Relaxed structures: Fm-3m Na2S(111) on R-3m KErS2(0001)

3 cells of Na2S(111) on 4 of KErS2(0001), with [11-2] along [1-210]; the film is strained by +0.4% and +0.4% in the plane and −0.2% along its normal. The learned potential PET-MAD placed the film on the substrate, for up to three pairs of terminations. DFT then relaxed up to 6 Å on each side of the interface, with the rest of the substrate held and the rest of the film rigid, and the same atoms of each slab alone.

The interface (12 Er, 12 K, 30 Na and 39 S atoms), relaxed in r2SCAN+rVV10:
93
Lattice="-7.9591 0 0 3.9795 -6.8928 0 0 0 53.76" pbc="T T F"
K -2.013 -3.461 7.201
K -4.003 -0.015 7.201
S -3.979 -4.593 9.092
S -0.004 -4.596 9.06
S -5.969 -1.147 9.092
S -1.993 -1.15 9.06
Er -2.009 -5.755 10.595
Er 2.003 -5.739 10.556
Er -3.999 -2.308 10.595
Er 0.013 -2.292 10.556
S 0.013 -6.884 12.083
S 1.976 -3.453 12.085
S -1.977 -3.437 12.083
S -0.014 -0.007 12.085
K -3.979 -4.595 14.222
K 0 -4.595 14.222
K -5.969 -1.149 14.222
K -1.99 -1.149 14.222
S -1.99 -5.744 16.386
S 1.99 -5.744 16.386
S -3.979 -2.298 16.386
S 0 -2.298 16.386
Er -1.99 -3.446 17.854
Er 1.99 -3.446 17.854
Er -3.98 0 17.854
Er 0 0 17.854
S -3.979 -4.595 19.323
S 0 -4.595 19.323
S -5.969 -1.149 19.323
S -1.99 -1.149 19.323
K -1.99 -5.744 21.487
K 1.99 -5.744 21.487
K -3.979 -2.298 21.487
K 0 -2.298 21.487
S -0.002 -0.01 23.646
S 0.015 -6.887 23.665
S 1.984 -3.457 23.656
S -1.967 -3.447 23.658
Er -3.96 -4.6 25.11
Er -1.982 -1.157 25.129
Er -5.963 -1.147 25.116
Er -0.001 -4.6 25.153
S -1.999 -5.753 26.604
S 2.025 -5.734 26.615
S -3.985 -2.312 26.554
S 0.014 -2.296 26.626
Na -5.947 -3.43 28.296
Na -7.93 -0.023 28.34
K -3.866 -0.1 28.74
K -2.149 -3.274 28.985
S -5.011 -2.82 30.729
S -1.017 -0.777 30.726
S -1.214 -5.429 30.935
Na -3.955 -5.141 31.542
Na -6.444 -0.747 31.474
Na 0.234 -3.308 31.556
Na -3.488 -0.663 31.756
Na -1.101 -5.288 33.627
Na -5.005 -3.032 33.56
Na -1.071 -0.758 33.566
S -3.741 -5.347 34.485
S 0.294 -3.006 34.465
S -3.725 -0.729 34.524
Na 1.589 -5.324 35.437
Na -2.391 -3.027 35.437
Na -6.371 -0.729 35.437
Na -3.717 -5.324 37.303
Na 0.262 -3.027 37.303
Na -3.718 -0.729 37.303
S 1.589 -5.324 38.236
S -2.391 -3.027 38.236
S -6.371 -0.729 38.236
Na -1.065 -5.324 39.17
Na -5.044 -3.027 39.17
Na -1.065 -0.729 39.17
Na 1.589 -5.324 41.036
Na -2.391 -3.027 41.036
Na -6.371 -0.729 41.036
S -1.065 -5.324 41.969
S -5.044 -3.027 41.969
S -1.065 -0.729 41.969
Na -3.724 -5.328 42.897
Na 0.256 -3.03 42.897
Na -3.724 -0.733 42.897
Na -1.054 -5.319 44.748
Na -5.034 -3.022 44.748
Na -1.054 -0.724 44.748
S -3.712 -5.324 45.723
S 0.268 -3.026 45.723
S -3.712 -0.729 45.723
Na 1.592 -5.325 46.568
Na -2.388 -3.027 46.568
Na -6.367 -0.729 46.568

The strained slab of Fm-3m Na2S(111) alone (30 Na and 15 S atoms), relaxed in r2SCAN+rVV10:
45
Lattice="-7.9591 0 0 3.9795 -6.8928 0 0 0 30.24" pbc="T T F"
Na 1.603 -5.329 6.807
Na -2.374 -3.033 6.801
Na -6.356 -0.731 6.801
S -1.048 -5.325 7.646
S -5.029 -3.03 7.645
S -1.046 -0.737 7.642
Na -3.703 -5.33 8.607
Na 0.277 -3.024 8.613
Na -3.699 -0.733 8.606
Na -1.045 -5.332 10.456
Na -5.03 -3.038 10.456
Na -1.049 -0.735 10.46
S -3.701 -5.331 11.388
S 0.278 -3.033 11.392
S -3.702 -0.736 11.389
Na 1.604 -5.331 12.307
Na -2.376 -3.034 12.307
Na -6.355 -0.736 12.307
Na -3.702 -5.331 14.174
Na 0.277 -3.034 14.174
Na -3.702 -0.736 14.174
S 1.604 -5.331 15.107
S -2.376 -3.034 15.107
S -6.355 -0.736 15.107
Na -1.049 -5.331 16.04
Na -5.029 -3.034 16.04
Na -1.049 -0.736 16.04
Na 1.604 -5.331 17.907
Na -2.376 -3.034 17.907
Na -6.355 -0.736 17.907
S -1.049 -5.331 18.84
S -5.029 -3.034 18.84
S -1.049 -0.736 18.84
Na -3.709 -5.334 19.767
Na 0.271 -3.037 19.767
Na -3.709 -0.739 19.767
Na -1.039 -5.326 21.618
Na -5.019 -3.029 21.618
Na -1.039 -0.731 21.618
S -3.697 -5.331 22.593
S 0.283 -3.033 22.593
S -3.697 -0.736 22.593
Na 1.607 -5.331 23.439
Na -2.373 -3.034 23.439
Na -6.352 -0.736 23.439
